Relaxed structures: Pnma LaYO3(100) on P63/mmc MoTe2(0001)

2 cells of LaYO3(100) on 10 of MoTe2(0001), with [001] along [1-100]; the film is strained by +4.7% and +4.5% in the plane and −3.4% along its normal. The learned potential PET-MAD placed the film on the substrate, for up to three pairs of terminations. DFT then relaxed up to 6 Å on each side of the interface, with the rest of the substrate held and the rest of the film rigid, and the same atoms of each slab alone.

The interface (24 La, 40 Mo, 72 O, 80 Te and 24 Y atoms), relaxed in r2SCAN+rVV10:
240
Lattice="0 6.1415 0 -17.7291 0 0 0 0 57.6" pbc="T T F"
Te -15.961 1.024 6.99
Te -12.415 1.024 6.99
Te -8.87 1.024 6.99
Te -5.324 1.024 6.99
Te -1.778 1.024 6.99
Te -14.188 4.094 6.99
Te -10.642 4.094 6.99
Te -7.097 4.094 6.99
Te -3.551 4.094 6.99
Te -0.005 4.094 6.99
Mo -14.19 2.048 8.78
Mo -10.644 2.048 8.78
Mo -7.099 2.048 8.78
Mo -3.553 2.048 8.78
Mo -0.007 2.048 8.78
Mo -15.963 5.119 8.78
Mo -12.417 5.119 8.78
Mo -8.871 5.119 8.78
Mo -5.326 5.119 8.78
Mo -1.78 5.119 8.78
Te -15.962 1.024 10.574
Te -12.416 1.024 10.574
Te -8.87 1.024 10.574
Te -5.325 1.024 10.574
Te -1.779 1.024 10.574
Te -14.189 4.094 10.574
Te -10.643 4.094 10.574
Te -7.098 4.094 10.574
Te -3.552 4.094 10.574
Te -0.006 4.094 10.574
Te -14.183 2.047 14.052
Te -10.637 2.047 14.052
Te -7.092 2.047 14.052
Te -3.546 2.047 14.052
Te 0 2.047 14.052
Te -15.956 5.118 14.052
Te -12.41 5.118 14.052
Te -8.865 5.118 14.052
Te -5.319 5.118 14.052
Te -1.773 5.118 14.052
Mo -15.956 1.024 15.847
Mo -12.41 1.024 15.847
Mo -8.865 1.024 15.847
Mo -5.319 1.024 15.847
Mo -1.773 1.024 15.847
Mo -14.183 4.094 15.847
Mo -10.637 4.094 15.847
Mo -7.092 4.094 15.847
Mo -3.546 4.094 15.847
Mo 0 4.094 15.847
Te -14.183 2.047 17.642
Te -10.637 2.047 17.642
Te -7.092 2.047 17.642
Te -3.546 2.047 17.642
Te 0 2.047 17.642
Te -15.956 5.118 17.642
Te -12.41 5.118 17.642
Te -8.865 5.118 17.642
Te -5.319 5.118 17.642
Te -1.773 5.118 17.642
Te -15.956 1.024 21.171
Te -12.41 1.024 21.171
Te -8.865 1.024 21.171
Te -5.319 1.024 21.171
Te -1.773 1.024 21.171
Te -14.183 4.094 21.171
Te -10.637 4.094 21.171
Te -7.092 4.094 21.171
Te -3.546 4.094 21.171
Te 0 4.094 21.171
Mo -14.183 2.047 22.967
Mo -10.637 2.047 22.967
Mo -7.092 2.047 22.967
Mo -3.546 2.047 22.967
Mo 0 2.047 22.967
Mo -15.956 5.118 22.967
Mo -12.41 5.118 22.967
Mo -8.865 5.118 22.967
Mo -5.319 5.118 22.967
Mo -1.773 5.118 22.967
Te -15.956 1.024 24.762
Te -12.41 1.024 24.762
Te -8.865 1.024 24.762
Te -5.319 1.024 24.762
Te -1.773 1.024 24.762
Te -14.183 4.094 24.762
Te -10.637 4.094 24.762
Te -7.092 4.094 24.762
Te -3.546 4.094 24.762
Te 0 4.094 24.762
Te -14.183 2.038 28.285
Te -0.002 2.045 28.272
Te -10.636 2.057 28.269
Te -7.092 2.081 28.261
Te -3.546 2.074 28.265
Te -15.958 5.126 28.262
Te -12.411 5.133 28.259
Te -1.768 5.145 28.257
Te -8.869 5.157 28.253
Te -5.319 5.167 28.253
Mo -14.182 4.102 30.048
Mo -10.634 4.112 30.042
Mo -7.094 4.139 30.034
Mo -3.547 4.133 30.037
Mo -0.003 4.098 30.048
Mo -15.97 1.015 30.081
Mo -12.393 1.022 30.079
Mo -1.784 1.04 30.071
Mo -8.853 1.054 30.067
Mo -5.323 1.07 30.062
Te -14.183 2.058 31.839
Te -8.867 5.144 31.844
Te -5.322 5.15 31.836
Te -1.772 5.128 31.845
Te -10.628 2.077 31.852
Te -7.09 2.113 31.857
Te -3.549 2.104 31.853
Te -0.009 2.06 31.854
Te -15.959 5.1 31.851
Te -12.406 5.106 31.851
O -7.616 0.525 34.537
O -2.746 0.542 34.51
O -11.586 0.558 34.54
O -16.489 0.58 34.608
O -9.593 3.813 35.068
O -0.724 3.83 35.072
La -5.149 1.286 35.204
La -14.02 1.291 35.304
Y -16.336 4.646 35.311
Y -11.712 4.642 35.298
Y -7.473 4.629 35.3
Y -2.846 4.641 35.297
La -9.613 1.498 35.374
La -0.76 1.512 35.378
O -14.022 5.132 35.515
O -5.154 5.154 35.549
O -12.456 2.737 36.408
O -6.682 2.715 36.39
O -3.598 2.715 36.383
O -15.551 2.751 36.425
O -2.397 5.561 37.148
O -16.724 5.509 37.209
O -7.864 5.51 37.186
O -11.257 5.564 37.154
O -9.579 2.093 37.785
O -0.725 2.094 37.787
La -14.036 4.282 37.889
La -5.169 4.283 37.889
Y -7.373 1.375 38.146
Y -16.255 1.382 38.152
Y -11.785 1.386 38.165
Y -2.938 1.381 38.16
O -14.015 0.657 38.307
O -5.152 0.643 38.364
La -9.587 4.526 38.439
La -0.724 4.528 38.441
O -15.572 3.174 39.349
O -12.478 3.184 39.347
O -6.707 3.174 39.349
O -3.613 3.184 39.347
O -16.901 0.116 39.943
O -11.13 0.095 39.933
O -8.037 0.116 39.943
O -2.266 0.095 39.933
O -9.591 3.633 40.768
O -0.727 3.633 40.768
La -14.027 1.475 40.871
La -5.163 1.475 40.871
Y -16.237 4.423 41.112
Y -11.807 4.422 41.113
Y -7.372 4.423 41.112
Y -2.942 4.422 41.113
La -9.582 1.231 41.35
La -0.717 1.231 41.35
O -14.025 5.211 41.456
O -5.16 5.211 41.456
O -15.572 2.587 42.278
O -12.471 2.601 42.286
O -6.708 2.587 42.278
O -3.606 2.601 42.286
O -16.913 5.678 42.869
O -11.145 5.655 42.881
O -8.048 5.678 42.869
O -2.28 5.655 42.881
O -9.59 2.137 43.702
O -0.725 2.137 43.702
La -14.015 4.298 43.811
La -5.15 4.298 43.811
Y -11.805 1.35 44.046
Y -2.94 1.35 44.046
Y -16.239 1.352 44.046
Y -7.374 1.352 44.046
La -9.594 4.549 44.285
La -0.73 4.549 44.285
O -14.022 0.561 44.393
O -5.157 0.561 44.393
O -15.572 3.174 45.22
O -12.478 3.184 45.218
O -6.707 3.174 45.22
O -3.613 3.184 45.218
O -16.901 0.116 45.814
O -11.13 0.095 45.804
O -8.037 0.116 45.814
O -2.266 0.095 45.804
La -14.036 1.459 46.714
La -5.172 1.459 46.714
O -9.594 3.736 46.882
O -0.73 3.736 46.882
Y -16.22 4.458 47.015
Y -11.83 4.46 47.015
Y -7.355 4.458 47.015
Y -2.965 4.46 47.015
La -9.585 1.174 47.3
La -0.72 1.174 47.3
O -14.028 5.171 47.417
O -5.163 5.171 47.417
O -15.711 2.459 47.981
O -12.373 2.472 47.989
O -6.847 2.459 47.981
O -3.508 2.472 47.989
O -16.931 5.817 48.746
O -11.123 5.821 48.743
O -8.066 5.817 48.746
O -2.258 5.821 48.743
O -9.591 2.046 49.643
O -0.726 2.046 49.643
La -14.019 4.592 49.84
La -5.154 4.592 49.84
Y -16.128 1.603 49.864
Y -11.924 1.601 49.857
Y -7.264 1.603 49.864
Y -3.06 1.601 49.857
La -9.593 4.335 49.861
La -0.729 4.335 49.861
O -14.024 0.748 50.159
O -5.16 0.748 50.159
O -16.046 3.652 50.605
O -11.983 3.655 50.603
O -7.181 3.652 50.605
O -3.118 3.655 50.603

The strained slab of Pnma LaYO3(100) alone (24 La, 72 O and 24 Y atoms), relaxed in r2SCAN+rVV10:
120
Lattice="0 6.1415 0 -17.7291 0 0 0 0 30.24" pbc="T T F"
O -11.63 0.569 7.092
O -2.774 0.568 7.088
O -16.475 0.571 7.167
O -7.602 0.571 7.162
O -9.59 3.832 7.567
O -0.727 3.832 7.566
La -14.007 1.266 7.868
La -5.144 1.264 7.866
La -9.631 1.514 7.885
La -0.773 1.514 7.884
Y -16.351 4.659 7.874
Y -11.694 4.666 7.859
Y -7.486 4.659 7.873
Y -2.83 4.666 7.858
O -14.019 5.115 8.05
O -5.154 5.114 8.054
O -15.54 2.758 8.981
O -12.444 2.75 8.965
O -6.678 2.758 8.982
O -3.578 2.751 8.965
O -11.232 5.575 9.706
O -2.36 5.581 9.702
O -16.71 5.492 9.78
O -7.853 5.497 9.775
O -9.578 2.105 10.322
O -0.713 2.105 10.321
La -14.039 4.27 10.431
La -5.174 4.268 10.431
Y -16.256 1.386 10.692
Y -11.775 1.395 10.713
Y -7.391 1.386 10.693
Y -2.91 1.395 10.714
O -14.008 0.662 10.811
O -5.144 0.661 10.812
La -9.584 4.525 11.003
La -0.717 4.525 11.003
O -15.57 3.173 11.909
O -12.475 3.182 11.907
O -6.705 3.173 11.909
O -3.611 3.182 11.907
O -16.899 0.115 12.503
O -11.128 0.093 12.493
O -8.034 0.115 12.503
O -2.263 0.093 12.493
O -9.589 3.631 13.328
O -0.724 3.631 13.328
La -14.025 1.473 13.431
La -5.16 1.473 13.431
Y -16.234 4.422 13.672
Y -11.804 4.421 13.673
Y -7.37 4.422 13.672
Y -2.94 4.421 13.673
La -9.579 1.229 13.91
La -0.715 1.229 13.91
O -14.022 5.209 14.016
O -5.158 5.209 14.016
O -15.57 2.586 14.838
O -12.468 2.599 14.846
O -6.705 2.586 14.838
O -3.604 2.599 14.846
O -16.91 5.676 15.429
O -11.143 5.654 15.441
O -8.046 5.676 15.429
O -2.278 5.654 15.441
O -9.587 2.135 16.262
O -0.723 2.135 16.262
La -14.012 4.296 16.37
La -5.148 4.296 16.37
Y -11.802 1.348 16.606
Y -2.938 1.348 16.606
Y -16.236 1.35 16.605
Y -7.372 1.35 16.605
La -9.592 4.547 16.845
La -0.728 4.547 16.845
O -14.02 0.559 16.953
O -5.155 0.559 16.953
O -15.57 3.173 17.78
O -12.475 3.182 17.778
O -6.705 3.173 17.78
O -3.611 3.182 17.778
O -16.899 0.115 18.374
O -11.128 0.093 18.364
O -8.034 0.115 18.374
O -2.263 0.093 18.364
La -14.034 1.458 19.273
La -5.17 1.458 19.273
O -9.592 3.734 19.442
O -0.728 3.734 19.442
Y -16.217 4.457 19.574
Y -11.827 4.458 19.575
Y -7.353 4.457 19.574
Y -2.963 4.458 19.575
La -9.583 1.173 19.86
La -0.718 1.173 19.86
O -14.026 5.17 19.977
O -5.161 5.17 19.977
O -15.709 2.458 20.54
O -12.37 2.47 20.548
O -6.844 2.458 20.54
O -3.506 2.47 20.548
O -16.928 5.816 21.306
O -11.12 5.82 21.303
O -8.064 5.816 21.306
O -2.256 5.82 21.303
O -9.588 2.045 22.203
O -0.724 2.045 22.203
Y -16.126 1.601 22.424
Y -11.922 1.599 22.417
Y -7.261 1.601 22.424
Y -3.057 1.599 22.417
La -9.591 4.334 22.421
La -0.726 4.334 22.421
La -14.016 4.59 22.4
La -5.152 4.59 22.4
O -14.022 0.746 22.719
O -5.158 0.746 22.719
O -16.044 3.65 23.165
O -11.98 3.653 23.163
O -7.179 3.65 23.165
O -3.116 3.653 23.163
